Relaxed structures from a DFT study of these cases:
- MoOF4 adsorbed on a full inhibitor layer of acetylacetone (enol) (bound by Hacac → C5H7O2* + ½ H2; 2.7 per nm²) on bare W(110)
- the reaction MoOF4 → MoOF3* + F* at a full inhibitor layer of acetylacetone (enol) (bound by Hacac → C5H7O2* + ½ H2; 2.7 per nm²) on bare W(110)
- the reaction [C5H7O2]* + MoOF4 → F* + [C5H7O2]MoOF3* at a full inhibitor layer of acetylacetone (enol) (bound by Hacac → C5H7O2* + ½ H2; 2.7 per nm²) on bare W(110)
- the reaction MoOF4 → MoF4* + O* at a full inhibitor layer of acetylacetone (enol) (bound by Hacac → C5H7O2* + ½ H2; 2.7 per nm²) on bare W(110)
- MoOF4 adsorbed on a full inhibitor layer of acetylacetone (enol) (bound by Hacac → C5H7O2* + ½ H2; 2.7 per nm²), less one molecule per cell, on bare W(110)
- the reaction MoOF4 → MoF4* + O* at a full inhibitor layer of acetylacetone (enol) (bound by Hacac → C5H7O2* + ½ H2; 2.7 per nm²), less one molecule per cell, on bare W(110)

They can include metastable forms and reference structures, such as a clean host or a free molecule. Learned potentials proposed many of the starting structures, and made any amorphous part.

A slab (C20F4H28MoO9W84), relaxed in r2SCAN+rVV10 with the first 42 atoms held:
146
Lattice="12.9382 0 0 -5.9863 11.47 0 0 0 27.5" pbc="T T F"
W 3.862 0.273 6
W 11.586 0.819 6
W 6.373 1.365 6
W 1.159 1.912 6
W 8.883 2.458 6
W 3.669 3.004 6
W -1.545 3.55 6
W 6.179 4.096 6
W 0.965 4.643 6
W 8.69 5.189 6
W 3.476 5.735 6
W -1.738 6.281 6
W 5.986 6.827 6
W 0.772 7.374 6
W 8.497 7.92 6
W 3.283 8.466 6
W -1.931 9.012 6
W 5.793 9.558 6
W 0.579 10.104 6
W -4.635 10.651 6
W 3.09 11.197 6
W 0 0 8.235
W 7.724 0.546 8.235
W 2.51 1.092 8.235
W 10.235 1.639 8.235
W 5.021 2.185 8.235
W -0.193 2.731 8.235
W 7.531 3.277 8.235
W 2.317 3.823 8.235
W 10.042 4.37 8.235
W 4.828 4.916 8.235
W -0.386 5.462 8.235
W 7.338 6.008 8.235
W 2.124 6.554 8.235
W -3.09 7.101 8.235
W 4.635 7.647 8.235
W -0.579 8.193 8.235
W 7.145 8.739 8.235
W 1.931 9.285 8.235
W -3.283 9.832 8.235
W 4.441 10.378 8.235
W -0.772 10.924 8.235
W 3.666 3.007 10.449
W 8.67 5.186 10.439
W 0.755 7.388 10.441
W 3.844 0.28 10.457
W 11.602 0.835 10.454
W 6.366 1.338 10.525
W 1.16 1.902 10.477
W 8.859 2.454 10.467
W -1.547 3.53 10.495
W 6.162 4.059 10.499
W 0.946 4.652 10.456
W 3.485 5.721 10.508
W -1.756 6.274 10.483
W 5.98 6.822 10.472
W 8.494 7.913 10.457
W 3.27 8.441 10.47
W -1.924 8.992 10.463
W 5.797 9.56 10.471
W 0.588 10.099 10.502
W -4.637 10.633 10.487
W 3.107 11.177 10.457
W 2.485 1.078 12.588
W 7.561 3.261 12.632
W -0.342 5.448 12.593
W 7.403 5.982 12.581
W 2.069 6.562 12.647
W -3.091 7.076 12.645
W -3.318 9.827 12.63
W 4.448 10.298 12.567
W 7.866 0.506 12.718
W 10.208 1.593 12.654
W -0.115 2.759 12.717
W 2.291 3.798 12.682
W 9.986 4.35 12.709
W 4.91 4.953 12.719
W 4.677 7.634 12.675
W -0.627 8.185 12.673
W 7.117 8.659 12.69
W 1.873 9.266 12.684
W -0.855 10.882 12.661
W 4.957 2.088 12.819
W 6.89 11.411 12.819
O -3.959 11.119 14.13
O 12.087 1.487 14.159
O 7.459 1.9 14.235
O 4.087 3.712 14.153
O -0.616 4.161 14.228
O 4.496 6.386 14.33
F -1.973 7.667 14.33
O 1.467 10.651 14.304
C 5.469 0.56 14.733
C 10.766 1.577 14.713
C 6.112 1.886 14.704
C 10.259 2.938 14.702
C -1.971 4.222 14.702
C 2.341 5.282 14.674
C 3.114 6.528 14.656
C 0.088 10.69 14.662
C 2.806 3.901 14.753
H 6.566 8.864 14.758
C -5.24 10.735 14.793
C 7.613 9.252 14.887
H 9.308 2.994 15.226
H 1.394 5.383 15.2
H 4.572 0.542 15.349
H 0.065 8.715 15.513
H 4.752 11.074 15.524
H 8.538 6.402 15.603
H 3.334 8.45 15.591
H 6.259 3.773 15.726
C 10.424 0.616 15.801
H 2.766 2.022 15.775
H -1.694 6.05 15.818
H 6.844 6.867 15.763
C 2.939 7.458 15.825
C -0.258 9.729 15.76
H 9.341 0.607 15.929
C 6.023 2.728 15.947
C 2.501 3.066 15.946
C 8.248 8.484 15.874
H -1.336 9.701 15.904
H 0.464 1.075 15.966
C -2.024 5.024 15.968
C 0.672 0.016 16.101
H 1.428 3.115 16.14
C 7.851 7.071 16.133
H 1.884 7.558 16.08
H 5.034 2.682 16.393
H 9.902 5.039 16.37
O -3.726 8.995 16.563
H -4.369 11.38 16.64
H 6.744 2.351 16.682
H -1.379 4.554 16.721
H 3.47 7.066 16.701
H 0.221 10.028 16.699
H 6.844 11.053 16.727
H 10.891 0.883 16.755
H 3.021 3.436 16.838
H 7.904 6.85 17.202
F -1.684 7.635 17.616
Mo -2.931 8.838 18.355
O -2.27 10.356 18.522
F 8.198 8.802 18.887
F -2.6 7.982 19.98

A slab (C20F4H28MoO9W84, net moment 1 μB), relaxed in r2SCAN+rVV10 with the first 42 atoms held:
146
Lattice="12.9382 0 0 -5.9863 11.47 0 0 0 27.5" pbc="T T F"
W 3.862 0.273 6
W 11.586 0.819 6
W 6.373 1.365 6
W 1.159 1.912 6
W 8.883 2.458 6
W 3.669 3.004 6
W -1.545 3.55 6
W 6.179 4.096 6
W 0.965 4.643 6
W 8.69 5.189 6
W 3.476 5.735 6
W -1.738 6.281 6
W 5.986 6.827 6
W 0.772 7.374 6
W 8.497 7.92 6
W 3.283 8.466 6
W -1.931 9.012 6
W 5.793 9.558 6
W 0.579 10.104 6
W -4.635 10.651 6
W 3.09 11.197 6
W 0 0 8.235
W 7.724 0.546 8.235
W 2.51 1.092 8.235
W 10.235 1.639 8.235
W 5.021 2.185 8.235
W -0.193 2.731 8.235
W 7.531 3.277 8.235
W 2.317 3.823 8.235
W 10.042 4.37 8.235
W 4.828 4.916 8.235
W -0.386 5.462 8.235
W 7.338 6.008 8.235
W 2.124 6.554 8.235
W -3.09 7.101 8.235
W 4.635 7.647 8.235
W -0.579 8.193 8.235
W 7.145 8.739 8.235
W 1.931 9.285 8.235
W -3.283 9.832 8.235
W 4.441 10.378 8.235
W -0.772 10.924 8.235
W 11.598 0.836 10.438
W 0.745 7.377 10.442
W 5.774 9.566 10.432
W 3.1 11.183 10.442
W 3.838 0.269 10.47
W 6.368 1.351 10.507
W 1.161 1.9 10.476
W 8.859 2.47 10.456
W 3.657 3.003 10.47
W -1.543 3.546 10.51
W 6.162 4.072 10.478
W 0.949 4.637 10.455
W 8.681 5.196 10.462
W 3.474 5.713 10.499
W -1.754 6.263 10.519
W 5.981 6.831 10.463
W 8.513 7.919 10.494
W 3.263 8.446 10.455
W -1.928 8.989 10.484
W 0.588 10.11 10.481
W -4.631 10.627 10.495
W 4.426 10.285 12.522
W 2.521 1.013 12.633
W 10.204 1.59 12.618
W 7.549 3.267 12.634
W 7.359 5.964 12.573
W 2.086 6.557 12.61
W -0.563 8.198 12.604
W 7.861 0.513 12.668
W -0.12 2.75 12.702
W 2.285 3.768 12.721
W 4.908 4.964 12.699
W -0.346 5.421 12.656
W 4.672 7.623 12.671
W 7.068 8.732 12.659
W 1.878 9.265 12.67
W -3.207 9.788 12.737
W -0.81 10.885 12.663
W 6.941 11.414 12.734
W 4.993 2.124 12.778
W 9.969 4.338 12.75
W -3.188 7.1 12.788
O 12.035 1.414 14.094
O 4.118 3.73 14.128
O 7.594 1.918 14.234
O -0.567 4.08 14.233
F -1.294 6.978 14.155
O 4.534 6.389 14.333
O 1.527 10.701 14.289
O -3.44 11.197 14.322
C 6.242 1.975 14.644
C 10.248 2.885 14.614
C 2.357 5.328 14.592
C 3.158 6.566 14.617
O -3.704 8.41 14.587
C 5.541 0.676 14.665
C 10.72 1.504 14.661
C 7.777 8.616 14.674
C 7.371 10.036 14.703
C 0.156 10.794 14.65
C -4.784 11.253 14.715
C 2.852 3.946 14.781
C -1.905 4.127 14.764
H 1.426 5.431 15.149
H 9.31 2.971 15.156
H 4.648 0.682 15.286
H 6.463 10.162 15.281
H 7.039 6.717 15.48
H 4.636 11.016 15.528
H 1.06 1.752 15.559
H 5.956 8.092 15.589
H 3.369 8.484 15.572
H 0.026 8.866 15.573
H 6.42 3.868 15.657
C 6.998 7.786 15.68
C 10.377 0.583 15.781
C 2.956 7.493 15.785
C -0.182 9.911 15.802
H 9.298 0.625 15.932
C 1.001 0.713 15.873
C 6.164 2.829 15.881
F 9.137 6.225 15.972
H 1.894 7.608 16.002
H -1.237 10.014 16.051
H 3.08 2.341 16.193
C 2.779 3.386 16.16
C -1.746 4.558 16.198
H 0.039 0.551 16.349
H 5.18 2.802 16.334
H -1.288 5.54 16.281
H 1.758 3.464 16.535
H 1.778 0.496 16.609
H 6.886 2.444 16.61
Mo -3.132 7.885 16.627
H 10.872 0.852 16.72
H -1.067 3.828 16.662
H 10.253 4.549 16.74
H 3.453 7.091 16.676
H 7.275 7.965 16.729
H 0.406 10.195 16.684
H 3.423 3.967 16.83
O -1.515 7.678 16.943
F -3.585 9.71 16.95
F 8.934 7.496 18.249

A slab (C15F4H21MoO7W84), relaxed in r2SCAN+rVV10 with the first 42 atoms held:
132
Lattice="12.9382 0 0 -5.9863 11.47 0 0 0 22.5" pbc="T T F"
W 3.862 0.273 6
W 11.586 0.819 6
W 6.373 1.365 6
W 1.159 1.912 6
W 8.883 2.458 6
W 3.669 3.004 6
W -1.545 3.55 6
W 6.179 4.096 6
W 0.965 4.643 6
W 8.69 5.189 6
W 3.476 5.735 6
W -1.738 6.281 6
W 5.986 6.827 6
W 0.772 7.374 6
W 8.497 7.92 6
W 3.283 8.466 6
W -1.931 9.012 6
W 5.793 9.558 6
W 0.579 10.104 6
W -4.635 10.651 6
W 3.09 11.197 6
W 0 0 8.235
W 7.724 0.546 8.235
W 2.51 1.092 8.235
W 10.235 1.639 8.235
W 5.021 2.185 8.235
W -0.193 2.731 8.235
W 7.531 3.277 8.235
W 2.317 3.823 8.235
W 10.042 4.37 8.235
W 4.828 4.916 8.235
W -0.386 5.462 8.235
W 7.338 6.008 8.235
W 2.124 6.554 8.235
W -3.09 7.101 8.235
W 4.635 7.647 8.235
W -0.579 8.193 8.235
W 7.145 8.739 8.235
W 1.931 9.285 8.235
W -3.283 9.832 8.235
W 4.441 10.378 8.235
W -0.772 10.924 8.235
W 8.672 5.192 10.436
W 0.743 7.395 10.426
W 5.784 9.562 10.447
W 3.842 0.285 10.465
W 11.597 0.832 10.451
W 6.379 1.34 10.497
W 1.161 1.902 10.517
W 8.865 2.456 10.465
W 3.67 3.014 10.48
W -1.54 3.527 10.509
W 6.169 4.062 10.493
W 0.963 4.635 10.471
W 3.485 5.716 10.457
W -1.765 6.252 10.457
W 5.983 6.809 10.467
W 8.505 7.928 10.497
W 3.268 8.439 10.473
W -1.928 8.994 10.452
W 0.604 10.119 10.482
W -4.639 10.633 10.523
W 3.093 11.181 10.466
W -0.627 8.15 12.538
W 4.435 10.327 12.532
W 2.566 1.11 12.623
W 7.558 3.299 12.606
W -0.381 5.474 12.63
W 7.347 5.988 12.591
W 2.008 6.555 12.566
W -0.809 10.841 12.623
W 10.187 1.599 12.675
W -0.13 2.801 12.736
W 9.966 4.372 12.687
W 4.87 4.89 12.722
W -3.127 7.093 12.688
W 4.669 7.619 12.678
W 7.057 8.724 12.683
W -3.179 9.819 12.713
W 7.825 0.515 12.75
W 5.022 2.091 12.782
W 2.355 3.853 12.76
W 1.942 9.251 12.788
W 6.901 11.407 12.827
O 11.966 1.508 14.124
O 7.133 1.935 14.132
O 2.096 7.702 14.245
O -3.582 11.208 14.23
O -0.674 4.195 14.262
O -3.568 8.48 14.297
O 1.473 10.708 14.379
C 5.348 0.438 14.729
C 10.675 1.633 14.743
C -2.034 4.275 14.701
Mo 3.247 6.07 14.686
C 7.999 8.521 14.679
C 0.093 10.652 14.694
C -4.913 11.182 14.735
C 5.827 1.836 14.774
C 10.193 3.001 14.753
F 4.579 7.618 14.798
C 7.415 9.851 14.816
F 2.354 4.208 14.874
F 4.97 5.024 14.866
H 4.393 0.327 15.238
H 9.241 3.072 15.274
H 7.912 6.481 15.337
H 0.186 8.628 15.431
H 6.514 9.83 15.423
H 4.64 11.115 15.526
H -1.81 6.21 15.601
H 1.241 1.637 15.683
C 7.648 7.48 15.704
C -0.239 9.596 15.713
C 10.351 0.661 15.826
H -1.32 9.495 15.817
C 0.989 0.606 15.942
C -2.168 5.212 15.867
H 6.581 7.49 15.919
H 9.272 0.662 15.987
H 6.232 3.545 15.99
C 5.802 2.55 16.089
H 9.726 5.288 16.17
H -0.005 0.591 16.381
H 4.772 2.669 16.426
F 2.837 6.266 16.563
H 8.206 7.657 16.632
H 1.7 0.252 16.698
H -1.58 4.846 16.717
H 0.189 9.869 16.685
H 10.844 0.906 16.774
H 6.357 1.984 16.846

A slab (C15F4H21MoO7W84), relaxed in r2SCAN+rVV10 with the first 42 atoms held:
132
Lattice="12.9382 0 0 -5.9863 11.47 0 0 0 22.5" pbc="T T F"
W 3.862 0.273 6
W 11.586 0.819 6
W 6.373 1.365 6
W 1.159 1.912 6
W 8.883 2.458 6
W 3.669 3.004 6
W -1.545 3.55 6
W 6.179 4.096 6
W 0.965 4.643 6
W 8.69 5.189 6
W 3.476 5.735 6
W -1.738 6.281 6
W 5.986 6.827 6
W 0.772 7.374 6
W 8.497 7.92 6
W 3.283 8.466 6
W -1.931 9.012 6
W 5.793 9.558 6
W 0.579 10.104 6
W -4.635 10.651 6
W 3.09 11.197 6
W 0 0 8.235
W 7.724 0.546 8.235
W 2.51 1.092 8.235
W 10.235 1.639 8.235
W 5.021 2.185 8.235
W -0.193 2.731 8.235
W 7.531 3.277 8.235
W 2.317 3.823 8.235
W 10.042 4.37 8.235
W 4.828 4.916 8.235
W -0.386 5.462 8.235
W 7.338 6.008 8.235
W 2.124 6.554 8.235
W -3.09 7.101 8.235
W 4.635 7.647 8.235
W -0.579 8.193 8.235
W 7.145 8.739 8.235
W 1.931 9.285 8.235
W -3.283 9.832 8.235
W 4.441 10.378 8.235
W -0.772 10.924 8.235
W 8.678 5.195 10.435
W 0.748 7.375 10.437
W -1.931 8.988 10.448
W 3.103 11.19 10.449
W 3.838 0.283 10.459
W 11.597 0.832 10.456
W 6.378 1.34 10.482
W 1.16 1.903 10.511
W 8.871 2.462 10.457
W 3.675 3.013 10.478
W -1.533 3.53 10.513
W 6.178 4.058 10.467
W 0.971 4.645 10.49
W 3.479 5.73 10.481
W -1.76 6.257 10.467
W 5.979 6.806 10.47
W 8.5 7.928 10.498
W 3.261 8.436 10.463
W 5.774 9.551 10.464
W 0.596 10.109 10.465
W -4.647 10.63 10.519
W 4.422 10.325 12.54
W 2.558 1.099 12.614
W 7.554 3.304 12.583
W -0.391 5.47 12.633
W 7.341 6.001 12.585
W -0.606 8.153 12.556
W 1.887 9.302 12.641
W -0.833 10.84 12.617
W 7.824 0.548 12.714
W 10.179 1.609 12.668
W -0.124 2.79 12.738
W 9.96 4.375 12.696
W 4.907 4.859 12.689
W 2.021 6.582 12.652
W -3.128 7.102 12.691
W 7.037 8.725 12.696
W -3.192 9.805 12.71
W 5.033 2.066 12.787
W 2.374 3.826 12.77
W 4.601 7.63 12.823
W 6.899 11.408 12.828
O 11.981 1.497 14.134
O 7.072 1.922 14.103
O -0.699 4.185 14.246
O -3.58 11.202 14.228
O -3.566 8.477 14.31
O 1.418 10.662 14.273
C 5.316 0.399 14.72
C 10.685 1.607 14.736
C -2.056 4.253 14.709
Mo 3.498 5.863 14.738
C 7.997 8.52 14.686
C 0.05 10.606 14.654
C -4.906 11.18 14.738
C 5.792 1.796 14.794
C 10.19 2.968 14.76
F 2.422 3.982 14.843
F 5.202 4.819 14.804
F 1.694 6.72 14.808
O 4.432 7.458 14.787
C 7.418 9.853 14.824
H 4.368 0.282 15.239
H 9.236 3.026 15.28
H 0.157 8.563 15.338
H 7.917 6.484 15.357
H 6.519 9.835 15.435
H 4.642 11.074 15.485
H -1.834 6.182 15.619
H 1.261 1.641 15.677
C 7.633 7.483 15.711
C -0.237 9.532 15.666
C 10.354 0.616 15.802
H -1.312 9.438 15.821
C 1.001 0.612 15.939
C -2.171 5.178 15.887
H 6.558 7.483 15.895
H 9.275 0.617 15.961
C 5.8 2.459 16.136
H 6.3 3.423 16.089
H 9.73 5.239 16.219
H 0.008 0.605 16.38
H 4.777 2.64 16.47
H 0.242 9.772 16.623
H 1.711 0.258 16.696
H -1.555 4.813 16.716
F 3.401 5.678 16.666
H 8.162 7.671 16.654
H 10.846 0.841 16.755
H 6.303 1.821 16.872

A slab (C15F4H21MoO7W84), relaxed in r2SCAN+rVV10 with the first 42 atoms held:
132
Lattice="12.9382 0 0 -5.9863 11.47 0 0 0 22.5" pbc="T T F"
W 3.862 0.273 6
W 11.586 0.819 6
W 6.373 1.365 6
W 1.159 1.912 6
W 8.883 2.458 6
W 3.669 3.004 6
W -1.545 3.55 6
W 6.179 4.096 6
W 0.965 4.643 6
W 8.69 5.189 6
W 3.476 5.735 6
W -1.738 6.281 6
W 5.986 6.827 6
W 0.772 7.374 6
W 8.497 7.92 6
W 3.283 8.466 6
W -1.931 9.012 6
W 5.793 9.558 6
W 0.579 10.104 6
W -4.635 10.651 6
W 3.09 11.197 6
W 0 0 8.235
W 7.724 0.546 8.235
W 2.51 1.092 8.235
W 10.235 1.639 8.235
W 5.021 2.185 8.235
W -0.193 2.731 8.235
W 7.531 3.277 8.235
W 2.317 3.823 8.235
W 10.042 4.37 8.235
W 4.828 4.916 8.235
W -0.386 5.462 8.235
W 7.338 6.008 8.235
W 2.124 6.554 8.235
W -3.09 7.101 8.235
W 4.635 7.647 8.235
W -0.579 8.193 8.235
W 7.145 8.739 8.235
W 1.931 9.285 8.235
W -3.283 9.832 8.235
W 4.441 10.378 8.235
W -0.772 10.924 8.235
W 8.679 5.195 10.435
W 0.747 7.375 10.439
W -1.931 8.987 10.449
W 3.103 11.19 10.449
W 3.838 0.283 10.46
W 11.598 0.832 10.454
W 6.378 1.339 10.483
W 1.161 1.904 10.514
W 8.871 2.461 10.456
W 3.675 3.014 10.478
W -1.532 3.53 10.512
W 6.179 4.057 10.466
W 0.971 4.646 10.491
W 3.478 5.73 10.481
W -1.76 6.258 10.468
W 5.98 6.807 10.469
W 8.5 7.929 10.498
W 3.26 8.436 10.462
W 5.774 9.552 10.463
W 0.596 10.108 10.465
W -4.646 10.631 10.52
W 4.423 10.327 12.538
W 2.56 1.102 12.615
W 7.555 3.301 12.584
W -0.392 5.469 12.638
W 7.344 6.002 12.581
W -0.606 8.153 12.558
W 1.887 9.3 12.641
W -0.832 10.84 12.617
W 7.826 0.546 12.715
W 10.183 1.605 12.666
W -0.126 2.794 12.739
W 9.96 4.373 12.69
W 4.907 4.86 12.689
W 2.022 6.582 12.653
W -3.128 7.103 12.692
W 7.039 8.728 12.696
W -3.19 9.805 12.711
W 5.032 2.067 12.785
W 2.374 3.83 12.774
W 4.601 7.633 12.819
W 6.899 11.409 12.829
O 11.976 1.5 14.133
O 7.085 1.922 14.108
O -3.577 11.205 14.227
O -0.703 4.19 14.259
O -3.566 8.479 14.312
O 1.419 10.66 14.273
C 5.322 0.404 14.721
C 10.678 1.608 14.735
C -2.063 4.253 14.707
Mo 3.518 5.861 14.738
C 7.997 8.524 14.686
C 0.051 10.609 14.655
C -4.904 11.185 14.736
C 5.801 1.8 14.793
C 10.181 2.97 14.753
F 2.42 3.996 14.85
F 5.228 4.827 14.798
F 1.713 6.715 14.813
O 4.434 7.469 14.781
C 7.418 9.858 14.821
H 4.373 0.29 15.24
H 9.226 3.028 15.269
H 0.157 8.567 15.343
H 7.899 6.488 15.355
H 6.519 9.841 15.431
H 4.636 11.08 15.498
H -1.846 6.178 15.63
H 1.269 1.644 15.677
C 7.628 7.489 15.711
C -0.238 9.536 15.668
C 10.351 0.624 15.808
H -1.313 9.441 15.822
C 1.004 0.616 15.938
C -2.21 5.179 15.88
H 6.554 7.5 15.9
H 9.272 0.629 15.971
C 5.806 2.462 16.136
H 6.311 3.424 16.092
H 9.679 5.254 16.163
H 0.009 0.614 16.375
H 4.783 2.647 16.466
H 0.239 9.778 16.626
H 1.708 0.257 16.697
H -1.643 4.801 16.738
F 3.466 5.67 16.668
H 8.163 7.672 16.651
H 10.845 0.856 16.758
H 6.304 1.823 16.874

A slab (C15F4H21MoO7W84), relaxed in r2SCAN+rVV10 with the first 42 atoms held:
132
Lattice="12.9382 0 0 -5.9863 11.47 0 0 0 22.5" pbc="T T F"
W 3.862 0.273 6
W 11.586 0.819 6
W 6.373 1.365 6
W 1.159 1.912 6
W 8.883 2.458 6
W 3.669 3.004 6
W -1.545 3.55 6
W 6.179 4.096 6
W 0.965 4.643 6
W 8.69 5.189 6
W 3.476 5.735 6
W -1.738 6.281 6
W 5.986 6.827 6
W 0.772 7.374 6
W 8.497 7.92 6
W 3.283 8.466 6
W -1.931 9.012 6
W 5.793 9.558 6
W 0.579 10.104 6
W -4.635 10.651 6
W 3.09 11.197 6
W 0 0 8.235
W 7.724 0.546 8.235
W 2.51 1.092 8.235
W 10.235 1.639 8.235
W 5.021 2.185 8.235
W -0.193 2.731 8.235
W 7.531 3.277 8.235
W 2.317 3.823 8.235
W 10.042 4.37 8.235
W 4.828 4.916 8.235
W -0.386 5.462 8.235
W 7.338 6.008 8.235
W 2.124 6.554 8.235
W -3.09 7.101 8.235
W 4.635 7.647 8.235
W -0.579 8.193 8.235
W 7.145 8.739 8.235
W 1.931 9.285 8.235
W -3.283 9.832 8.235
W 4.441 10.378 8.235
W -0.772 10.924 8.235
W 11.6 0.833 10.449
W 8.67 5.198 10.432
W 0.739 7.381 10.45
W -1.936 9.006 10.431
W 3.843 0.28 10.455
W 6.374 1.342 10.495
W 1.162 1.9 10.511
W 8.865 2.466 10.46
W 3.665 3.013 10.472
W -1.54 3.533 10.495
W 6.168 4.067 10.479
W 0.972 4.644 10.499
W 3.482 5.725 10.473
W -1.756 6.272 10.47
W 5.971 6.814 10.482
W 8.496 7.928 10.496
W 3.272 8.435 10.468
W 5.779 9.555 10.452
W 0.596 10.104 10.487
W -4.645 10.633 10.528
W 3.101 11.194 10.451
W 4.442 10.325 12.535
W 2.573 1.109 12.618
W 7.557 3.293 12.606
W 7.34 5.983 12.597
W -0.575 8.148 12.639
W -0.81 10.832 12.633
W 7.852 0.551 12.724
W 10.208 1.622 12.667
W -0.14 2.788 12.726
W 2.367 3.81 12.745
W 9.99 4.38 12.664
W 4.885 4.874 12.681
W -0.397 5.397 12.656
W 2.085 6.582 12.672
W -3.144 7.106 12.654
W 7.042 8.707 12.69
W 1.953 9.335 12.674
W -3.156 9.798 12.704
W 5.012 2.083 12.761
W 4.606 7.629 12.762
W 6.896 11.391 12.836
O 0.325 6.867 13.857
O 11.966 1.493 14.122
O 7.224 1.94 14.169
O -3.6 11.198 14.204
O -0.539 4.128 14.346
O -3.547 8.467 14.298
O 1.466 10.68 14.296
C 5.376 0.465 14.686
C 10.674 1.657 14.734
C 5.892 1.854 14.744
C 10.242 3.051 14.723
C -1.902 4.275 14.695
C 8.02 8.5 14.676
C 0.092 10.649 14.67
C -4.92 11.16 14.737
F 5.044 4.931 14.779
Mo 3.303 5.919 14.758
C 7.427 9.823 14.826
F 2.392 4.1 14.919
F 4.522 7.548 14.937
H 4.431 0.374 15.22
H 9.295 3.165 15.245
H 7.93 6.451 15.317
H 6.526 9.795 15.433
H 0.261 8.682 15.544
H -1.627 6.215 15.586
H 4.614 11.167 15.575
H 1.219 1.62 15.676
C 7.673 7.45 15.694
C 10.341 0.725 15.848
C -2.065 5.246 15.834
C -0.183 9.655 15.766
C 0.989 0.585 15.943
F 2.027 6.671 15.921
H 6.607 7.465 15.915
H -1.259 9.525 15.897
H 9.263 0.75 16.014
H 6.3 3.525 16.016
C 5.843 2.539 16.077
H 9.817 5.387 16.062
H 0 0.555 16.393
H 4.806 2.666 16.393
H 8.239 7.615 16.62
H 1.715 0.244 16.69
H -1.559 4.861 16.727
H 0.246 10.012 16.71
H 10.843 0.99 16.786
H 6.369 1.944 16.833

A slab (C15F4H21MoO7W84, net moment 0.8 μB), relaxed in r2SCAN+rVV10 with the first 42 atoms held:
132
Lattice="12.9382 0 0 -5.9863 11.47 0 0 0 22.5" pbc="T T F"
W 3.862 0.273 6
W 11.586 0.819 6
W 6.373 1.365 6
W 1.159 1.912 6
W 8.883 2.458 6
W 3.669 3.004 6
W -1.545 3.55 6
W 6.179 4.096 6
W 0.965 4.643 6
W 8.69 5.189 6
W 3.476 5.735 6
W -1.738 6.281 6
W 5.986 6.827 6
W 0.772 7.374 6
W 8.497 7.92 6
W 3.283 8.466 6
W -1.931 9.012 6
W 5.793 9.558 6
W 0.579 10.104 6
W -4.635 10.651 6
W 3.09 11.197 6
W 0 0 8.235
W 7.724 0.546 8.235
W 2.51 1.092 8.235
W 10.235 1.639 8.235
W 5.021 2.185 8.235
W -0.193 2.731 8.235
W 7.531 3.277 8.235
W 2.317 3.823 8.235
W 10.042 4.37 8.235
W 4.828 4.916 8.235
W -0.386 5.462 8.235
W 7.338 6.008 8.235
W 2.124 6.554 8.235
W -3.09 7.101 8.235
W 4.635 7.647 8.235
W -0.579 8.193 8.235
W 7.145 8.739 8.235
W 1.931 9.285 8.235
W -3.283 9.832 8.235
W 4.441 10.378 8.235
W -0.772 10.924 8.235
W 11.6 0.833 10.448
W 8.67 5.198 10.432
W -1.936 9.006 10.431
W 3.843 0.279 10.456
W 6.375 1.342 10.495
W 1.162 1.899 10.51
W 8.865 2.467 10.459
W 3.665 3.013 10.47
W -1.541 3.533 10.496
W 6.167 4.067 10.479
W 0.97 4.644 10.495
W 3.481 5.723 10.476
W -1.756 6.271 10.47
W 5.972 6.814 10.48
W 0.74 7.381 10.451
W 8.497 7.928 10.495
W 3.271 8.436 10.465
W 5.779 9.555 10.452
W 0.596 10.103 10.488
W -4.646 10.632 10.527
W 3.1 11.194 10.451
W 4.44 10.323 12.533
W 2.574 1.108 12.616
W 7.558 3.295 12.606
W 7.334 5.984 12.596
W -0.575 8.146 12.64
W -0.811 10.832 12.635
W 7.851 0.555 12.723
W 10.207 1.623 12.667
W -0.139 2.79 12.727
W 9.989 4.38 12.663
W 4.885 4.877 12.682
W -0.396 5.4 12.656
W 2.09 6.577 12.671
W -3.145 7.106 12.654
W 7.042 8.711 12.687
W 1.95 9.336 12.678
W -3.155 9.797 12.705
W 5.013 2.087 12.759
W 2.358 3.803 12.751
W 4.604 7.639 12.764
W 6.896 11.392 12.834
O 0.325 6.866 13.862
O 11.967 1.494 14.12
O 7.215 1.941 14.166
O -3.599 11.198 14.203
O -0.542 4.128 14.345
O -3.549 8.467 14.3
O 1.459 10.683 14.293
C 5.371 0.466 14.69
C 10.675 1.657 14.734
C 5.884 1.857 14.744
C 10.24 3.05 14.722
C -1.904 4.275 14.695
C 8.017 8.502 14.674
C 0.087 10.651 14.674
C -4.919 11.161 14.736
F 5.022 4.94 14.771
Mo 3.272 5.933 14.784
C 7.426 9.825 14.824
F 2.362 4.08 14.896
F 4.51 7.581 14.917
H 4.425 0.375 15.222
H 9.293 3.163 15.245
H 7.922 6.452 15.312
H 6.524 9.798 15.431
H 0.264 8.685 15.548
H -1.628 6.214 15.586
H 4.615 11.166 15.574
H 1.222 1.622 15.673
C 7.663 7.45 15.689
C 10.342 0.724 15.847
C -2.068 5.245 15.834
C -0.184 9.657 15.77
C 0.99 0.588 15.94
H 6.596 7.466 15.902
H -1.259 9.524 15.902
H 9.264 0.749 16.013
H 6.287 3.537 16.003
F 2.051 6.659 16.035
C 5.833 2.55 16.071
H 9.815 5.387 16.062
H 0.001 0.559 16.391
H 4.795 2.677 16.385
H 8.223 7.614 16.619
H 1.716 0.247 16.688
H -1.561 4.86 16.727
H 0.245 10.015 16.713
H 10.845 0.988 16.785
H 6.36 1.962 16.833
